Relaxed structures from a DFT study of these cases:
- HfCl4 adsorbed on a full inhibitor layer of aniline (bound by aniline + OH* → C6H6N* + H2O; 2.7 per nm²), less one molecule per cell, on amorphous TiO2 with 4.1 OH per nm²
- the reaction O-H* + HfCl4 → O-HfCl3* + HCl at a full inhibitor layer of aniline (bound by aniline + OH* → C6H6N* + H2O; 2.7 per nm²), less one molecule per cell, on amorphous TiO2 with 4.1 OH per nm²
- the reaction [C6H6N]* + HfCl4 → Cl* + [C6H6N]HfCl3* at a full inhibitor layer of aniline (bound by aniline + OH* → C6H6N* + H2O; 2.7 per nm²) on amorphous TiO2 with 4.1 OH per nm²
- the reaction [C6H6N]* + HfCl4 → Cl* + [C6H6N]HfCl3 at a full inhibitor layer of aniline (bound by aniline + OH* → C6H6N* + H2O; 2.7 per nm²), less one molecule per cell, on amorphous TiO2 with 4.1 OH per nm²
- the reaction O-H* + HfCl4 → O-HfCl3* + HCl at a full inhibitor layer of aniline (bound by aniline + OH* → C6H6N* + H2O; 2.7 per nm²) on amorphous TiO2 with 4.1 OH per nm²
- HfCl4 adsorbed on a full inhibitor layer of aniline (bound by aniline + OH* → C6H6N* + H2O; 2.7 per nm²) on amorphous TiO2 with 4.1 OH per nm²

They can include metastable forms and reference structures, such as a clean host or a free molecule. Learned potentials proposed many of the starting structures, and made any amorphous part.

A slab (C12ClH15N2O72Ti36), relaxed in r2SCAN+rVV10 with the first 47 atoms held:
138
Lattice="13 0 0 -6.5 11.2583 0 0 0 30" pbc="T T F"
O 7.145 3.862 6
O -3.152 5.491 6.403
O 4.19 3.112 6.476
O 3.922 0.177 6.751
Ti 8.773 4.061 6.781
O -2.293 8.465 6.923
O 9.6 2.466 7.042
Ti 5.65 3.967 7.07
Ti -2.344 6.75 7.475
Ti 3.905 1.723 7.724
O 5.365 5.664 7.66
Ti -2.189 10.043 7.885
O -0.652 6.258 7.987
Ti 9.406 1.253 8.396
O 8.118 4.448 8.43
O 4.618 8.38 8.356
O 4.009 11.092 8.418
O 5.609 2.754 8.466
O 7.615 0.843 8.588
O 2.293 1.978 8.579
O -0.467 9.516 8.633
O -3.709 9.711 8.83
Ti 5.281 6.845 9.042
O 4.681 0.531 9.054
O -3.212 6.684 9.059
O 7.301 7.459 9.077
O 1.489 4.777 9.332
O 6.505 10.214 9.357
Ti 4.756 9.804 9.48
Ti 6.247 1.338 9.596
Ti 8.244 5.801 9.605
Ti 0.101 5.889 9.558
Ti -5.105 9.102 9.731
O 9.809 2.031 9.945
O 3.756 6.204 9.909
Ti 1.299 1.832 10.098
Ti 0.307 9.35 10.187
O 2.165 9.78 10.227
O -0.526 1.768 10.281
O 6.402 5.481 10.282
O 0.693 7.411 10.531
Ti 2.87 4.807 10.566
O -1.097 5.112 10.661
O 4.293 3.589 10.766
O 5.373 8.192 10.752
O -0.17 11.157 10.923
O 1.778 0.325 10.963
O 6.785 2.572 11.068
Ti 10.991 1.424 11.199
O 8.902 5.045 11.16
O 1.805 3.09 11.33
O -1.384 8.983 11.283
O 4.384 10.731 11.27
Ti 5.806 4.258 11.442
O -4.387 8.738 11.421
Ti -2.452 4.952 11.838
Ti 2.666 10.138 11.959
O 10.695 3.05 12.15
O 1.953 5.521 12.103
O 8.76 0.724 12.168
O 4.679 5.6 12.335
Ti 1.514 7.304 12.293
O 3.122 8.146 12.336
Ti -2.849 8.574 12.328
Ti 5.067 7.518 12.374
O 0.928 9.362 12.433
O -2.427 6.768 12.532
Ti -0.757 10.433 12.609
Ti 2.141 0.076 12.734
Ti 7.445 1.851 12.68
O -2.7 10.591 12.743
O 6.798 6.982 12.99
O 11.937 1.186 13.123
Ti 1.85 3.403 13.203
O 6.3 3.888 13.322
O 6.226 0.758 13.451
O 5.454 8.957 13.532
O 2.135 1.65 13.555
O -5.589 10.322 13.605
O -2.219 4.753 13.784
Ti -1.478 2.994 13.882
O 0.235 3.69 13.939
O 0.498 6.914 13.862
H 0.237 5.984 13.972
O -1.147 9.159 13.987
O 3.487 10.484 14.024
Ti 5.451 10.806 13.973
O 8.363 2.633 14.112
O -3.786 8.166 14.061
Ti 7.295 8.319 14.062
O 3.223 4.015 14.224
Ti 4.727 4.983 14.159
Ti -2.911 6.44 14.429
O 4.239 6.707 14.564
H 7.042 0.357 14.998
Ti 7.448 4.203 15.04
O 8.557 5.597 15.007
Ti -0.379 8.272 15.297
O 10.738 2.435 15.388
O 1.402 8.837 15.396
O 7.848 0.333 15.543
O -1.593 6.849 15.54
O 5.874 4.887 15.625
Ti 2.695 10.04 15.615
O 6.704 7.891 15.717
Ti 9.006 1.885 15.781
H 0.374 2.236 15.83
N 5.925 10.995 15.815
Ti 4.957 7.436 16.107
H 5.61 10.114 16.231
O 4.024 8.962 16.345
C 0.962 1.538 16.407
C 0.556 0.206 16.503
O 8.083 3.207 16.512
O 9.789 0.349 16.807
H 10.759 0.383 16.867
H 2.423 3.004 16.957
C 2.11 1.97 17.055
Cl -0.976 9.376 17.169
C -5.202 10.584 17.304
H -5.512 9.548 17.388
N 4.505 6.547 17.737
C 2.858 1.089 17.827
H 6.945 5.531 18.027
H 3.616 6.939 18.043
C -4.061 11.027 17.955
H 3.757 1.431 18.324
C 4.854 5.451 18.518
C 6.178 5.001 18.579
H -3.489 10.331 18.554
H 2.848 5.121 19.227
C 6.504 3.892 19.343
C 3.877 4.778 19.266
H 7.531 3.551 19.366
C 4.216 3.679 20.039
C 5.53 3.223 20.077
H 3.445 3.17 20.605
H 5.791 2.36 20.676

A molecule (C6Cl3H6HfN), relaxed in r2SCAN+rVV10:
17
C6Cl3H6HfN
N 0.922 1.25 0.334
C -0.089 0.282 0.288
C -0.055 -0.726 -0.682
C -1.05 -1.689 -0.725
C -2.096 -1.668 0.19
C -2.136 -0.667 1.153
C -1.143 0.3 1.206
H 0.745 1.933 1.066
H 0.749 -0.755 -1.411
H -1.007 -2.462 -1.483
H -2.872 -2.422 0.152
H -2.945 -0.637 1.873
H -1.179 1.078 1.961
Hf 2.612 1.493 -0.71
Cl 3.888 -0.425 -0.454
Cl 2.044 1.739 -2.945
Cl 3.612 3.377 0.187

A slab (C18Cl4H21HfN3O72Ti36), relaxed in r2SCAN+rVV10 with the first 47 atoms held:
155
Lattice="13 0 0 -6.5 11.2583 0 0 0 30" pbc="T T F"
O 7.145 3.862 6
O -3.152 5.491 6.403
O 4.19 3.112 6.476
O 3.922 0.177 6.751
Ti 8.773 4.061 6.781
O -2.293 8.465 6.923
O 9.6 2.466 7.042
Ti 5.65 3.967 7.07
Ti -2.344 6.75 7.475
Ti 3.905 1.723 7.724
O 5.365 5.664 7.66
Ti -2.189 10.043 7.885
O -0.652 6.258 7.987
Ti 9.406 1.253 8.396
O 8.118 4.448 8.43
O 4.618 8.38 8.356
O 4.009 11.092 8.418
O 5.609 2.754 8.466
O 7.615 0.843 8.588
O 2.293 1.978 8.579
O -0.467 9.516 8.633
O -3.709 9.711 8.83
Ti 5.281 6.845 9.042
O 4.681 0.531 9.054
O -3.212 6.684 9.059
O 7.301 7.459 9.077
O 1.489 4.777 9.332
O 6.505 10.214 9.357
Ti 4.756 9.804 9.48
Ti 6.247 1.338 9.596
Ti 8.244 5.801 9.605
Ti 0.101 5.889 9.558
Ti -5.105 9.102 9.731
O 9.809 2.031 9.945
O 3.756 6.204 9.909
Ti 1.299 1.832 10.098
Ti 0.307 9.35 10.187
O 2.165 9.78 10.227
O -0.526 1.768 10.281
O 6.402 5.481 10.282
O 0.693 7.411 10.531
Ti 2.87 4.807 10.566
O -1.097 5.112 10.661
O 4.293 3.589 10.766
O 5.373 8.192 10.752
O -0.17 11.157 10.923
O 1.778 0.325 10.963
O 6.781 2.574 11.081
Ti 10.991 1.431 11.198
O 8.904 5.048 11.16
O 1.807 3.082 11.34
O -1.373 8.979 11.298
O 4.387 10.738 11.263
Ti 5.798 4.263 11.447
O -4.385 8.744 11.415
Ti -2.453 4.964 11.84
Ti 2.676 10.145 11.952
O 10.69 3.065 12.147
O 1.955 5.527 12.096
O 8.776 0.729 12.169
O 4.664 5.609 12.332
Ti 1.525 7.302 12.272
O 3.127 8.149 12.332
Ti -2.853 8.579 12.324
Ti 5.068 7.531 12.378
O 0.946 9.342 12.429
O -2.448 6.771 12.536
Ti 2.169 0.073 12.73
Ti 7.447 1.839 12.684
Ti -0.728 10.378 12.661
O -2.68 10.56 12.795
O 6.782 6.987 12.994
O 11.97 1.212 13.094
Ti 1.842 3.375 13.213
O 6.261 3.899 13.326
O 6.255 0.726 13.466
O 5.466 9.003 13.494
O 2.117 1.63 13.599
O -5.545 10.32 13.594
O -2.236 4.771 13.803
O 0.498 6.868 13.847
Ti -1.483 3.027 13.87
O 0.236 3.707 13.94
O -3.795 8.191 14.049
O -1.058 9.096 14.034
O 3.517 10.522 14.015
Ti 5.489 10.858 13.957
O 8.332 2.657 14.119
H 0.465 5.927 14.096
Ti 7.277 8.336 14.057
O 3.2 4.023 14.226
Ti 4.699 4.994 14.158
Ti -2.997 6.452 14.411
O 4.255 6.731 14.572
O 8.464 5.642 14.919
H 7.102 0.405 14.971
Ti 7.4 4.205 15.025
O 10.726 2.392 15.332
Ti -0.165 8.169 15.302
O 1.417 9.037 15.359
O 7.901 0.407 15.533
O 5.814 4.819 15.645
O -1.794 6.929 15.646
Ti 2.791 10.164 15.633
O 6.654 7.993 15.706
H 2.931 0.85 15.811
Ti 9.003 1.955 15.82
N 5.935 11.03 15.782
H 0.136 2.39 15.945
H -2.875 9.74 15.933
Ti 4.91 7.485 16.131
H 5.829 10.051 16.067
C 3.799 0.573 16.396
O 3.99 8.998 16.424
O 8.052 3.274 16.514
C -2.32 10.5 16.47
C 0.136 0.412 16.806
C 0.431 1.781 16.784
O 9.747 0.425 16.911
Cl 0.756 6.326 16.862
H 4.196 2.593 17.011
C 4.507 1.557 17.08
H 10.679 0.48 17.166
N -0.706 8.806 17.212
C -1.195 10.139 17.219
H 5.143 5.515 17.527
N 4.704 6.419 17.688
C 1.104 2.369 17.842
H 1.306 3.434 17.814
Cl -2.087 4.468 17.803
Hf -1.658 6.798 17.792
H 0.139 8.78 17.78
C 5.595 1.194 17.866
Cl -3.84 7.658 17.948
H 6.864 9.837 17.922
C -5.943 10.905 17.909
C -0.508 11.124 17.935
H 6.149 1.946 18.415
H 0.355 10.844 18.533
C 1.512 1.605 18.931
C 3.949 6.433 18.855
H 3.654 8.562 18.873
C 1.244 0.241 18.954
H 4.08 4.303 19.134
C 3.437 7.628 19.378
C 3.684 5.233 19.531
H 2.044 2.071 19.751
H -4.924 10.888 19.784
Cl -0.895 7.143 19.99
C 2.673 7.613 20.533
C 2.92 5.232 20.688
H 2.282 8.544 20.925
H 2.725 4.296 21.199
C 2.407 6.419 21.196
H 1.803 6.416 22.093

A slab (C18Cl4H21HfN3O72Ti36), relaxed in r2SCAN+rVV10 with the first 47 atoms held:
155
Lattice="13 0 0 -6.5 11.2583 0 0 0 30" pbc="T T F"
O 7.145 3.862 6
O -3.152 5.491 6.403
O 4.19 3.112 6.476
O 3.922 0.177 6.751
Ti 8.773 4.061 6.781
O -2.293 8.465 6.923
O 9.6 2.466 7.042
Ti 5.65 3.967 7.07
Ti -2.344 6.75 7.475
Ti 3.905 1.723 7.724
O 5.365 5.664 7.66
Ti -2.189 10.043 7.885
O -0.652 6.258 7.987
Ti 9.406 1.253 8.396
O 8.118 4.448 8.43
O 4.618 8.38 8.356
O 4.009 11.092 8.418
O 5.609 2.754 8.466
O 7.615 0.843 8.588
O 2.293 1.978 8.579
O -0.467 9.516 8.633
O -3.709 9.711 8.83
Ti 5.281 6.845 9.042
O 4.681 0.531 9.054
O -3.212 6.684 9.059
O 7.301 7.459 9.077
O 1.489 4.777 9.332
O 6.505 10.214 9.357
Ti 4.756 9.804 9.48
Ti 6.247 1.338 9.596
Ti 8.244 5.801 9.605
Ti 0.101 5.889 9.558
Ti -5.105 9.102 9.731
O 9.809 2.031 9.945
O 3.756 6.204 9.909
Ti 1.299 1.832 10.098
Ti 0.307 9.35 10.187
O 2.165 9.78 10.227
O -0.526 1.768 10.281
O 6.402 5.481 10.282
O 0.693 7.411 10.531
Ti 2.87 4.807 10.566
O -1.097 5.112 10.661
O 4.293 3.589 10.766
O 5.373 8.192 10.752
O -0.17 11.157 10.923
O 1.778 0.325 10.963
O 6.782 2.575 11.081
Ti 10.991 1.433 11.2
O 8.906 5.05 11.161
O 1.81 3.084 11.333
O -1.372 8.979 11.3
O 4.388 10.74 11.266
Ti 5.798 4.263 11.447
O -4.384 8.737 11.412
Ti -2.452 4.965 11.842
Ti 2.675 10.146 11.955
O 1.953 5.524 12.097
O 8.775 0.73 12.169
O 10.689 3.066 12.152
O 4.66 5.605 12.331
Ti 1.523 7.302 12.273
O 3.126 8.146 12.33
Ti -2.855 8.578 12.324
Ti 5.065 7.526 12.376
O 0.946 9.342 12.43
O -2.444 6.771 12.541
Ti 2.168 0.077 12.731
Ti 7.447 1.842 12.686
Ti -0.73 10.379 12.661
O -2.682 10.561 12.793
O 6.779 6.983 12.994
O 11.966 1.215 13.1
Ti 1.839 3.389 13.204
O 6.259 3.899 13.327
O 6.253 0.729 13.465
O 5.463 8.998 13.491
O 2.106 1.64 13.59
O -5.547 10.318 13.587
O -2.243 4.769 13.808
O 0.496 6.87 13.848
Ti -1.487 3.028 13.878
O 0.232 3.721 13.924
Ti 5.485 10.851 13.946
O -3.799 8.19 14.048
O -1.057 9.103 14.04
O 3.513 10.514 14.009
O 8.331 2.66 14.122
H 0.459 5.93 14.095
Ti 7.273 8.332 14.058
O 3.194 4.025 14.228
Ti 4.696 4.992 14.159
Ti -2.999 6.452 14.415
O 4.249 6.729 14.568
O 8.46 5.643 14.924
H 7.111 0.406 14.951
Ti 7.397 4.205 15.028
O 10.721 2.39 15.34
Ti -0.165 8.175 15.305
O 1.418 9.039 15.363
O 7.904 0.407 15.522
O 5.81 4.822 15.645
O -1.799 6.933 15.649
Ti 2.794 10.165 15.633
H 0.385 2.257 15.682
O 6.646 7.987 15.705
Ti 9 1.955 15.828
N 5.906 11.013 15.776
H 2.77 0.758 15.856
H -2.943 9.679 15.961
Ti 4.904 7.477 16.13
H 5.792 10.048 16.096
C 3.663 0.517 16.418
O 3.984 8.99 16.429
O 8.044 3.273 16.517
C -2.401 10.461 16.481
C 0.412 1.799 16.658
C -0.039 0.485 16.822
O 9.722 0.42 16.929
Cl 0.751 6.343 16.867
H 4.002 2.554 17.014
C 4.354 1.531 17.075
N -0.724 8.822 17.205
C -1.246 10.144 17.201
H 10.634 0.479 17.251
H 5.156 5.513 17.541
H 1.259 3.526 17.585
C 0.931 2.503 17.73
N 4.698 6.411 17.69
C 5.484 1.213 17.82
Cl -2.098 4.481 17.81
Hf -1.668 6.811 17.796
H 0.12 8.817 17.776
C -0.569 11.159 17.884
Cl -3.851 7.656 17.959
C -6.424 11.141 18.088
H 6.262 10.109 18.219
H 6.032 1.988 18.344
H 0.323 10.915 18.453
H 3.567 8.539 18.827
C 3.95 6.425 18.861
C 1.027 1.907 18.984
C 0.609 0.592 19.153
H 4.162 4.308 19.189
C 3.394 7.611 19.358
C 3.732 5.232 19.565
H 1.431 2.466 19.818
Cl -0.894 7.16 19.99
H 0.699 0.109 20.118
C 2.637 7.594 20.518
C 2.978 5.229 20.728
H 2.209 8.518 20.888
C 2.421 6.407 21.21
H 2.827 4.299 21.263
H 1.821 6.402 22.111

A slab (C18H21N3O72Ti36), relaxed in r2SCAN+rVV10 with the first 47 atoms held:
150
Lattice="13 0 0 -6.5 11.2583 0 0 0 30" pbc="T T F"
O 7.145 3.862 6
O -3.152 5.491 6.403
O 4.19 3.112 6.476
O 3.922 0.177 6.751
Ti 8.773 4.061 6.781
O -2.293 8.465 6.923
O 9.6 2.466 7.042
Ti 5.65 3.967 7.07
Ti -2.344 6.75 7.475
Ti 3.905 1.723 7.724
O 5.365 5.664 7.66
Ti -2.189 10.043 7.885
O -0.652 6.258 7.987
Ti 9.406 1.253 8.396
O 8.118 4.448 8.43
O 4.618 8.38 8.356
O 4.009 11.092 8.418
O 5.609 2.754 8.466
O 7.615 0.843 8.588
O 2.293 1.978 8.579
O -0.467 9.516 8.633
O -3.709 9.711 8.83
Ti 5.281 6.845 9.042
O 4.681 0.531 9.054
O -3.212 6.684 9.059
O 7.301 7.459 9.077
O 1.489 4.777 9.332
O 6.505 10.214 9.357
Ti 4.756 9.804 9.48
Ti 6.247 1.338 9.596
Ti 8.244 5.801 9.605
Ti 0.101 5.889 9.558
Ti -5.105 9.102 9.731
O 9.809 2.031 9.945
O 3.756 6.204 9.909
Ti 1.299 1.832 10.098
Ti 0.307 9.35 10.187
O 2.165 9.78 10.227
O -0.526 1.768 10.281
O 6.402 5.481 10.282
O 0.693 7.411 10.531
Ti 2.87 4.807 10.566
O -1.097 5.112 10.661
O 4.293 3.589 10.766
O 5.373 8.192 10.752
O -0.17 11.157 10.923
O 1.778 0.325 10.963
O 6.786 2.575 11.072
Ti 10.99 1.427 11.199
O 8.905 5.048 11.161
O 1.807 3.086 11.332
O -1.386 8.988 11.292
O 4.386 10.735 11.275
Ti 5.805 4.258 11.442
O -4.382 8.727 11.416
Ti -2.451 4.955 11.841
Ti 2.665 10.142 11.969
O 1.953 5.514 12.105
O 8.762 0.732 12.169
O 10.695 3.052 12.153
O 4.674 5.596 12.336
Ti 1.512 7.301 12.3
O 3.12 8.139 12.337
Ti -2.855 8.573 12.338
Ti 5.068 7.516 12.375
O 0.927 9.363 12.436
O -2.421 6.766 12.543
Ti -0.753 10.428 12.604
Ti 2.143 0.09 12.736
Ti 7.448 1.859 12.687
O -2.706 10.591 12.754
O 6.792 6.979 13.006
O 11.949 1.199 13.115
Ti 1.851 3.418 13.197
O 6.293 3.897 13.328
O 6.218 0.767 13.43
O 5.457 8.962 13.513
O 2.147 1.666 13.576
O -5.574 10.326 13.597
O -2.235 4.742 13.793
Ti -1.483 2.999 13.891
O 0.237 3.69 13.936
O 0.515 6.913 13.874
Ti 5.434 10.812 13.938
H 0.265 5.981 13.987
O -1.146 9.17 14.003
O 3.469 10.461 13.993
O 8.353 2.646 14.129
O -3.787 8.171 14.069
Ti 7.287 8.326 14.071
O 3.223 4.027 14.235
Ti 4.736 4.981 14.159
Ti -2.918 6.437 14.438
O 4.26 6.715 14.561
H 7.038 0.391 14.972
O 8.538 5.607 15.009
Ti 7.451 4.203 15.054
Ti -0.417 8.274 15.328
O 10.734 2.408 15.392
O 1.404 8.86 15.424
H -2.335 10.827 15.379
O 7.863 0.35 15.49
H 0.639 2.031 15.517
H 3.976 2.014 15.612
O 5.861 4.859 15.649
O -1.613 6.813 15.559
Ti 2.674 10.052 15.605
O 6.68 7.933 15.723
Ti 9.005 1.894 15.808
N 5.837 10.977 15.771
Ti 4.926 7.461 16.108
C 4.637 0.073 16.212
H 5.467 10.101 16.155
C 4.533 1.448 16.351
O 4.01 8.972 16.385
C 0.724 1.582 16.494
O 8.109 3.234 16.533
C 0.1 0.355 16.739
O 9.691 0.345 16.891
N -0.943 9.214 16.935
C -1.142 10.571 17.145
H 10.621 0.381 17.152
H 1.949 3.15 17.273
C 5.117 2.092 17.437
C 1.467 2.201 17.483
H 5.057 3.169 17.523
H 5.061 5.523 17.608
N 4.563 6.408 17.672
H -0.642 8.747 17.789
C -6.257 11.02 18.006
H 6.276 10.06 18.201
C -0.598 11.226 18.261
C 5.784 1.341 18.399
H 3.081 8.467 18.501
C 1.611 1.608 18.733
C 3.6 6.389 18.675
C 0.996 0.387 18.988
C 2.868 7.537 19.012
H -0.046 10.647 18.996
H 3.896 4.306 19.137
H 6.236 1.835 19.252
C 3.332 5.202 19.376
H 2.21 2.089 19.497
C 1.893 7.485 19.997
H -5.393 11.171 19.955
H 1.349 8.388 20.25
C 2.355 5.163 20.359
C 1.621 6.3 20.675
H 2.164 4.233 20.882
H 0.859 6.267 21.442
